Relaxed structures: P63/mmc GaS(0001) on P63/mmc MoS2(0001)

7 cells of GaS(0001) on 9 of MoS2(0001), with [1-540] along [11-20]; the film is strained by +0.6% and +0.6% in the plane and −0.1% along its normal. The learned potential PET-MAD placed the film on the substrate, for up to three pairs of terminations. DFT then relaxed up to 6 Å on each side of the interface, with the rest of the substrate held and the rest of the film rigid, and the same atoms of each slab alone.

The interface (42 Ga, 36 Mo and 114 S atoms), relaxed in r2SCAN+rVV10:
192
Lattice="9.5243 0 0 -4.7622 8.2483 0 0 0 60.48" pbc="T T F"
S 1.586 0.918 7.755
S 4.761 0.918 7.755
S 7.936 0.918 7.755
S -0.001 3.667 7.755
S 3.174 3.667 7.755
S 6.348 3.667 7.755
S -1.589 6.417 7.755
S 1.586 6.417 7.755
S 4.761 6.417 7.755
Mo -0.002 1.833 9.31
Mo 3.173 1.833 9.31
Mo 6.347 1.833 9.31
Mo -1.59 4.583 9.31
Mo 1.585 4.583 9.31
Mo 4.76 4.583 9.31
Mo -3.177 7.332 9.31
Mo -0.002 7.332 9.31
Mo 3.173 7.332 9.31
S 1.585 0.918 10.866
S 4.76 0.918 10.866
S 7.935 0.918 10.866
S -0.002 3.668 10.866
S 3.173 3.668 10.866
S 6.348 3.668 10.866
S -1.589 6.417 10.866
S 1.585 6.417 10.866
S 4.76 6.417 10.866
S 0 1.833 13.916
S 3.175 1.833 13.916
S 6.349 1.833 13.916
S -1.587 4.582 13.916
S 1.587 4.582 13.916
S 4.762 4.582 13.916
S -3.175 7.332 13.916
S 0 7.332 13.916
S 3.175 7.332 13.916
Mo 1.587 0.916 15.471
Mo 4.762 0.916 15.471
Mo 7.937 0.916 15.471
Mo 0 3.666 15.471
Mo 3.175 3.666 15.471
Mo 6.349 3.666 15.471
Mo -1.587 6.415 15.471
Mo 1.587 6.415 15.471
Mo 4.762 6.415 15.471
S 0 1.833 17.027
S 3.175 1.833 17.027
S 6.349 1.833 17.027
S -1.587 4.582 17.027
S 1.587 4.582 17.027
S 4.762 4.582 17.027
S -3.175 7.332 17.027
S 0 7.332 17.027
S 3.175 7.332 17.027
S 1.587 0.916 20.117
S 4.762 0.916 20.117
S 7.937 0.916 20.117
S 0 3.666 20.117
S 3.175 3.666 20.117
S 6.349 3.666 20.117
S -1.587 6.415 20.117
S 1.587 6.415 20.117
S 4.762 6.415 20.117
Mo 0 1.833 21.673
Mo 3.175 1.833 21.673
Mo 6.349 1.833 21.673
Mo -1.587 4.582 21.673
Mo 1.587 4.582 21.673
Mo 4.762 4.582 21.673
Mo -3.175 7.332 21.673
Mo 0 7.332 21.673
Mo 3.175 7.332 21.673
S 1.587 0.916 23.228
S 4.762 0.916 23.228
S 7.937 0.916 23.228
S 0 3.666 23.228
S 3.175 3.666 23.228
S 6.349 3.666 23.228
S -1.587 6.415 23.228
S 1.587 6.415 23.228
S 4.762 6.415 23.228
S -0.004 1.827 26.273
S 3.176 1.829 26.279
S 6.35 1.833 26.279
S -1.59 4.587 26.269
S 1.592 4.577 26.268
S 4.764 4.582 26.278
S -3.174 7.335 26.277
S 0.007 7.335 26.273
S 3.181 7.329 26.277
Mo 1.585 0.917 27.833
Mo 4.765 0.917 27.834
Mo 7.935 0.914 27.833
Mo -0.002 3.665 27.818
Mo 3.178 3.661 27.829
Mo 6.351 3.668 27.831
Mo -1.582 6.421 27.825
Mo 1.594 6.41 27.824
Mo 4.767 6.414 27.835
S -0.01 1.837 29.38
S 3.172 1.829 29.389
S 6.351 1.837 29.39
S -1.582 4.593 29.37
S 1.584 4.572 29.368
S 4.763 4.58 29.389
S -3.168 7.335 29.389
S 0.014 7.327 29.378
S 3.178 7.324 29.388
S 7.184 0.387 32.706
S 1.074 1.562 32.712
S 4.467 2.741 32.705
S -1.657 3.909 32.73
S 1.745 5.107 32.734
S 5.143 6.274 32.7
S -0.986 7.454 32.718
Ga 3.108 1.173 33.777
Ga 6.501 2.342 33.778
Ga 0.388 3.522 33.78
Ga 3.792 4.705 33.775
Ga -2.345 5.882 33.774
Ga 1.06 7.072 33.778
Ga 4.466 8.239 33.766
Ga 3.106 1.171 36.212
Ga 6.505 2.346 36.213
Ga 0.384 3.525 36.214
Ga 3.787 4.704 36.212
Ga -2.339 5.883 36.211
Ga 1.063 7.064 36.213
Ga 4.465 8.239 36.207
S 7.187 0.384 37.274
S 1.064 1.562 37.274
S 4.465 2.74 37.274
S -1.658 3.919 37.274
S 1.744 5.097 37.274
S 5.145 6.276 37.274
S -0.977 7.454 37.274
S 3.106 1.171 40.435
S 6.507 2.349 40.435
S 0.384 3.527 40.435
S 3.786 4.706 40.435
S -2.337 5.884 40.435
S 1.065 7.062 40.435
S 4.466 8.241 40.435
Ga 7.187 0.385 41.502
Ga 1.064 1.563 41.502
Ga 4.466 2.742 41.502
Ga -1.657 3.92 41.502
Ga 1.744 5.098 41.502
Ga 5.146 6.277 41.502
Ga -0.977 7.455 41.502
Ga 7.186 0.382 43.941
Ga 1.063 1.561 43.941
Ga 4.465 2.739 43.941
Ga -1.658 3.917 43.941
Ga 1.744 5.096 43.941
Ga 5.145 6.274 43.941
Ga -0.978 7.452 43.941
S 3.105 1.168 45.005
S 6.506 2.346 45.005
S 0.384 3.525 45.005
S 3.785 4.703 45.005
S -2.337 5.881 45.005
S 1.064 7.06 45.005
S 4.465 8.238 45.005
S 7.186 0.385 48.168
S 1.063 1.564 48.168
S 4.465 2.742 48.168
S -1.658 3.92 48.168
S 1.744 5.099 48.168
S 5.145 6.277 48.168
S -0.977 7.455 48.168
Ga 3.106 1.171 49.233
Ga 6.508 2.349 49.233
Ga 0.385 3.527 49.233
Ga 3.787 4.706 49.233
Ga -2.336 5.884 49.233
Ga 1.065 7.062 49.233
Ga 4.467 8.241 49.233
Ga 3.106 1.171 51.68
Ga 6.508 2.349 51.68
Ga 0.385 3.528 51.68
Ga 3.786 4.706 51.68
Ga -2.336 5.884 51.68
Ga 1.065 7.063 51.68
Ga 4.467 8.241 51.68
S 7.188 0.387 52.751
S 1.065 1.565 52.751
S 4.467 2.744 52.751
S -1.656 3.922 52.751
S 1.746 5.1 52.751
S 5.147 6.278 52.751
S -0.975 7.457 52.751

The strained slab of P63/mmc GaS(0001) alone (42 Ga and 42 S atoms), relaxed in r2SCAN+rVV10:
84
Lattice="9.5243 0 0 -4.7622 8.2483 0 0 0 33.6" pbc="T T F"
S 7.187 0.383 6.77
S 1.064 1.562 6.771
S 4.465 2.74 6.77
S -1.657 3.919 6.771
S 1.745 5.096 6.77
S 5.146 6.274 6.771
S -0.977 7.454 6.77
Ga 3.104 1.168 7.841
Ga 6.506 2.346 7.84
Ga 0.383 3.525 7.841
Ga 3.786 4.703 7.841
Ga -2.337 5.882 7.842
Ga 1.064 7.06 7.841
Ga 4.465 8.238 7.841
Ga 3.105 1.169 10.287
Ga 6.506 2.347 10.287
Ga 0.384 3.525 10.287
Ga 3.785 4.703 10.287
Ga -2.337 5.882 10.288
Ga 1.064 7.061 10.287
Ga 4.466 8.239 10.287
S 7.185 0.384 11.352
S 1.063 1.562 11.352
S 4.464 2.741 11.352
S -1.659 3.919 11.352
S 1.743 5.097 11.352
S 5.144 6.276 11.352
S -0.978 7.454 11.352
S 3.104 1.171 14.514
S 6.506 2.349 14.514
S 0.383 3.528 14.514
S 3.785 4.706 14.514
S -2.338 5.884 14.514
S 1.063 7.063 14.514
S 4.465 8.241 14.514
Ga 7.186 0.385 15.581
Ga 1.063 1.563 15.581
Ga 4.465 2.742 15.581
Ga -1.658 3.92 15.581
Ga 1.743 5.098 15.581
Ga 5.145 6.277 15.581
Ga -0.978 7.455 15.581
Ga 7.185 0.383 18.02
Ga 1.062 1.561 18.02
Ga 4.464 2.739 18.02
Ga -1.659 3.918 18.02
Ga 1.743 5.096 18.02
Ga 5.144 6.274 18.02
Ga -0.979 7.453 18.02
S 3.104 1.168 19.084
S 6.505 2.347 19.084
S 0.383 3.525 19.084
S 3.784 4.703 19.084
S -2.339 5.882 19.084
S 1.063 7.06 19.084
S 4.464 8.238 19.084
S 7.185 0.386 22.247
S 1.062 1.564 22.247
S 4.464 2.742 22.247
S -1.659 3.921 22.247
S 1.743 5.099 22.247
S 5.144 6.277 22.247
S -0.979 7.456 22.247
Ga 3.105 1.171 23.312
Ga 6.507 2.349 23.312
Ga 0.384 3.527 23.312
Ga 3.786 4.706 23.312
Ga -2.337 5.884 23.312
Ga 1.064 7.062 23.312
Ga 4.466 8.241 23.312
Ga 3.105 1.171 25.759
Ga 6.507 2.35 25.759
Ga 0.384 3.528 25.759
Ga 3.785 4.706 25.759
Ga -2.337 5.885 25.759
Ga 1.064 7.063 25.759
Ga 4.466 8.241 25.759
S 7.187 0.387 26.83
S 1.064 1.565 26.83
S 4.466 2.744 26.83
S -1.657 3.922 26.83
S 1.745 5.1 26.83
S 5.146 6.279 26.83
S -0.977 7.457 26.83
